Relaxed structures: F-43m InP(111)A on R3m InSe(0001)

4 cells of InP(111)A on 4 of InSe(0001), with [1-10] along [1-210]; the film is strained by −3.4% and −3.4% in the plane and +2.2% along its normal. The learned potential PET-MAD placed the film on the substrate, for up to three pairs of terminations. DFT then relaxed up to 6 Å on each side of the interface, with the rest of the substrate held and the rest of the film rigid, and the same atoms of each slab alone.

The interface (52 In, 28 P and 24 Se atoms), relaxed in r2SCAN+rVV10:
104
Lattice="8.044 0 0 -4.022 6.9663 0 0 0 61.44" pbc="T T F"
Se 0.005 0.006 6.876
Se 4.027 0.006 6.876
Se -2.006 3.489 6.876
Se 2.016 3.489 6.876
In 0.005 2.328 8.149
In 4.027 2.328 8.149
In -2.006 5.812 8.149
In 2.016 5.812 8.149
In 0 2.322 10.945
In 4.022 2.322 10.945
In -2.011 5.805 10.945
In 2.011 5.805 10.945
Se 0 0 12.215
Se 4.022 0 12.215
Se -2.011 3.483 12.215
Se 2.011 3.483 12.215
Se 0 2.322 15.319
Se 4.022 2.322 15.319
Se -2.011 5.805 15.319
Se 2.011 5.805 15.319
In 2.011 1.161 16.589
In 6.033 1.161 16.589
In 0 4.644 16.589
In 4.022 4.644 16.589
In 2.011 1.161 19.377
In 6.033 1.161 19.377
In 0 4.644 19.377
In 4.022 4.644 19.377
Se 0 2.322 20.648
Se 4.022 2.322 20.648
Se -2.011 5.805 20.648
Se 2.011 5.805 20.648
Se 2.011 1.161 23.752
Se 6.033 1.161 23.752
Se 0 4.644 23.752
Se 4.022 4.644 23.752
In 0.003 0.003 25.018
In 4.018 0.002 25.02
In -2.012 3.484 25.001
In 2.01 3.479 25.019
In 0.061 0.034 27.808
In 3.962 0.034 27.81
In 2.011 3.412 27.808
In -2.008 3.481 27.779
Se 6.036 1.155 29.032
Se 0.006 4.644 29.032
Se 4.02 4.644 29.026
Se 2.012 1.16 29.184
In 6.046 1.356 32.114
In -0.165 4.531 32.114
In 4.152 4.567 32.112
P 0.371 2.105 32.3
P 3.702 2.153 32.309
P -2.026 6.163 32.31
P 1.989 5.815 32.411
In 0.032 2.3 34.865
In 4.006 2.315 34.872
In -2.015 5.818 34.872
In 2.002 5.808 34.984
P -1.998 3.473 35.819
P 4.002 0.009 35.866
P 2.015 3.47 35.867
P -4.011 6.965 35.867
In 4.01 0.003 38.39
In 8.032 0.003 38.39
In 1.999 3.486 38.39
In 6.021 3.486 38.39
P 2 1.164 39.325
P 6.022 1.164 39.325
P -0.011 4.647 39.325
P 4.011 4.647 39.325
In 1.999 1.164 41.864
In 6.021 1.164 41.864
In -0.012 4.647 41.864
In 4.01 4.647 41.864
P -0.011 2.325 42.8
P 4.011 2.325 42.8
P -2.022 5.808 42.8
P 2 5.808 42.8
In -0.012 2.325 45.339
In 4.01 2.325 45.339
In -2.023 5.808 45.339
In 1.999 5.808 45.339
P 4.011 0.003 46.274
P 8.033 0.003 46.274
P 2 3.486 46.274
P 6.022 3.486 46.274
In 4.01 0.003 48.814
In 8.032 0.003 48.814
In 1.999 3.486 48.814
In 6.021 3.486 48.814
P 2 1.162 49.684
P -0.013 4.649 49.686
P 4.013 4.648 49.686
P 6.022 1.164 49.883
In 1.991 1.014 52.203
In -0.151 4.732 52.205
In 4.136 4.727 52.206
In 6.013 1.171 52.577
P 0.078 2.386 53.202
P 3.906 2.381 53.207
P 1.994 5.704 53.208
P -2.029 5.812 53.425
In 1.99 3.49 54.573

The strained slab of F-43m InP(111)A alone (28 In and 28 P atoms), relaxed in r2SCAN+rVV10:
56
Lattice="8.044 0 0 -4.022 6.9663 0 0 0 35.84" pbc="T T F"
In 6.053 1.355 6.736
In -0.161 4.524 6.736
In 4.177 4.555 6.739
P 0.374 2.103 6.84
P 3.71 2.147 6.848
P -2.014 6.162 6.85
P 2.004 5.806 6.941
In 0.034 2.299 9.419
In 4.013 2.308 9.424
In -2.005 5.814 9.425
In 2.013 5.801 9.528
P 4.014 0.002 10.415
P -1.996 3.47 10.377
P 2.022 3.464 10.416
P -4.003 6.961 10.416
In 2.008 3.477 12.942
In 6.03 3.477 12.942
In -0.003 6.96 12.942
In 4.019 6.96 12.942
P 2.009 1.154 13.877
P 6.031 1.154 13.877
P -0.002 4.638 13.877
P 4.02 4.638 13.877
In 2.008 1.155 16.417
In 6.03 1.155 16.417
In -0.003 4.638 16.417
In 4.019 4.638 16.417
P -0.002 2.315 17.352
P 4.02 2.315 17.352
P -2.013 5.798 17.352
P 2.009 5.798 17.352
In -0.003 2.316 19.891
In 4.019 2.316 19.891
In -2.014 5.799 19.891
In 2.008 5.799 19.891
P 2.009 3.476 20.826
P 6.031 3.476 20.826
P -0.002 6.96 20.826
P 4.02 6.96 20.826
In 2.008 3.477 23.366
In 6.03 3.477 23.366
In -0.003 6.96 23.366
In 4.019 6.96 23.366
P 2.009 1.152 24.237
P -0.005 4.639 24.239
P 4.021 4.638 24.238
P 6.031 1.154 24.435
In 2 1.005 26.756
In -0.143 4.722 26.757
In 4.145 4.717 26.759
In 6.022 1.161 27.13
P 0.086 2.376 27.754
P 3.915 2.372 27.759
P 2.003 5.695 27.76
P -2.021 5.803 27.977
In 1.999 3.48 29.125

The interface (52 In, 28 P and 24 Se atoms), relaxed in r2SCAN+rVV10:
104
Lattice="8.044 0 0 -4.022 6.9663 0 0 0 60.48" pbc="T T F"
Se 0.005 0.006 6.814
Se 4.027 0.006 6.814
Se -2.006 3.489 6.814
Se 2.016 3.489 6.814
In 0.005 2.328 8.087
In 4.027 2.328 8.087
In -2.006 5.812 8.087
In 2.016 5.812 8.087
In 0 2.322 10.883
In 4.022 2.322 10.883
In -2.011 5.805 10.883
In 2.011 5.805 10.883
Se 0 0 12.153
Se 4.022 0 12.153
Se -2.011 3.483 12.153
Se 2.011 3.483 12.153
Se 0 2.322 15.257
Se 4.022 2.322 15.257
Se -2.011 5.805 15.257
Se 2.011 5.805 15.257
In 2.011 1.161 16.527
In 6.033 1.161 16.527
In 0 4.644 16.527
In 4.022 4.644 16.527
In 2.011 1.161 19.315
In 6.033 1.161 19.315
In 0 4.644 19.315
In 4.022 4.644 19.315
Se 0 2.322 20.585
Se 4.022 2.322 20.585
Se -2.011 5.805 20.585
Se 2.011 5.805 20.585
Se 2.011 1.161 23.69
Se 6.033 1.161 23.69
Se 0 4.644 23.69
Se 4.022 4.644 23.69
In -4.007 6.953 24.948
In 0.011 6.959 24.926
In 2.002 3.468 25.026
In 6.03 3.458 25.032
In -0.046 3.161 27.205
In 3.971 3.234 27.297
In 4.284 0.024 27.755
In -3.748 6.72 27.796
Se 2.263 1.441 28.862
Se 6.409 1.43 28.854
Se -2.241 4.827 28.992
P 0.378 4.871 29.105
Se 2.766 4.852 29.082
In 4.521 4.891 31.356
In 2.481 1.437 31.514
In 6.521 1.411 31.52
In 0.437 4.991 31.641
P 0.476 2.617 32.433
P 4.509 2.603 32.391
P -1.602 6.109 32.495
P 2.55 6.062 32.451
In 0.507 2.628 34.98
In 4.527 2.637 34.961
In -1.507 6.123 35.011
In 2.524 6.122 34.985
P 0.508 0.313 35.919
P 4.53 0.313 35.919
P -1.503 3.796 35.919
P 2.519 3.796 35.919
In 0.507 0.313 38.458
In 4.529 0.313 38.458
In -1.504 3.796 38.458
In 2.518 3.796 38.458
P 2.519 1.474 39.394
P 6.541 1.474 39.394
P 0.508 4.957 39.394
P 4.53 4.957 39.394
In 2.518 1.474 41.933
In 6.54 1.474 41.933
In 0.507 4.957 41.933
In 4.529 4.957 41.933
P 0.508 2.635 42.868
P 4.53 2.635 42.868
P -1.503 6.118 42.868
P 2.519 6.118 42.868
In 0.507 2.635 45.407
In 4.529 2.635 45.407
In -1.504 6.118 45.407
In 2.518 6.118 45.407
P 0.508 0.313 46.343
P 4.53 0.313 46.343
P -1.503 3.796 46.343
P 2.519 3.796 46.343
In 0.487 0.328 48.885
In 4.528 0.326 48.886
In -1.512 3.791 48.887
In 2.51 3.804 48.886
P 2.508 1.461 49.831
P 6.53 1.48 49.796
P 0.482 4.973 49.832
P 4.54 4.976 49.831
In 6.522 1.483 52.341
In 2.496 1.847 52.349
In 0.82 4.774 52.348
In 4.192 4.779 52.346
P 0.43 2.609 53.51
P 4.569 2.605 53.505
P 2.502 6.194 53.505

The strained slab of F-43m InP(111)A alone (28 In and 28 P atoms), relaxed in r2SCAN+rVV10:
56
Lattice="8.044 0 0 -4.022 6.9663 0 0 0 38.4" pbc="T T F"
P 4.772 0.264 7.23
In 2.964 1.311 8.869
In 6.584 1.325 8.864
In 0.737 5.129 8.863
P 0.754 2.583 9.523
In 4.737 4.934 9.85
P 4.772 2.536 10.172
P -1.212 6.099 10.174
P 2.663 6.125 10.196
In 0.74 2.589 12.377
In 4.763 2.59 12.677
In -1.272 6.071 12.679
In 2.752 6.071 12.692
P 0.741 0.266 13.548
P 4.763 0.266 13.548
P -1.27 3.749 13.548
P 2.752 3.749 13.548
In 0.741 0.266 16.087
In 4.763 0.266 16.087
In -1.27 3.749 16.087
In 2.752 3.749 16.087
P 2.752 1.427 17.023
P 6.774 1.427 17.023
P 0.741 4.91 17.023
P 4.763 4.91 17.023
In 2.752 1.427 19.562
In 6.774 1.427 19.562
In 0.741 4.91 19.562
In 4.763 4.91 19.562
P 0.741 2.588 20.497
P 4.763 2.588 20.497
P -1.27 6.071 20.497
P 2.752 6.071 20.497
In 0.741 2.588 23.036
In 4.763 2.588 23.036
In -1.27 6.072 23.036
In 2.752 6.072 23.036
P 0.741 0.266 23.971
P 4.763 0.266 23.971
P -1.27 3.749 23.971
P 2.752 3.749 23.971
In 0.721 0.281 26.514
In 4.761 0.279 26.515
In -1.279 3.745 26.516
In 2.743 3.757 26.515
P 6.763 1.433 27.425
P 2.741 1.414 27.46
P 0.715 4.926 27.461
P 4.773 4.93 27.46
In 6.756 1.436 29.97
In 2.729 1.801 29.978
In 1.053 4.727 29.977
In 4.425 4.732 29.975
P 0.663 2.563 31.139
P 4.802 2.559 31.134
P 2.736 6.147 31.134
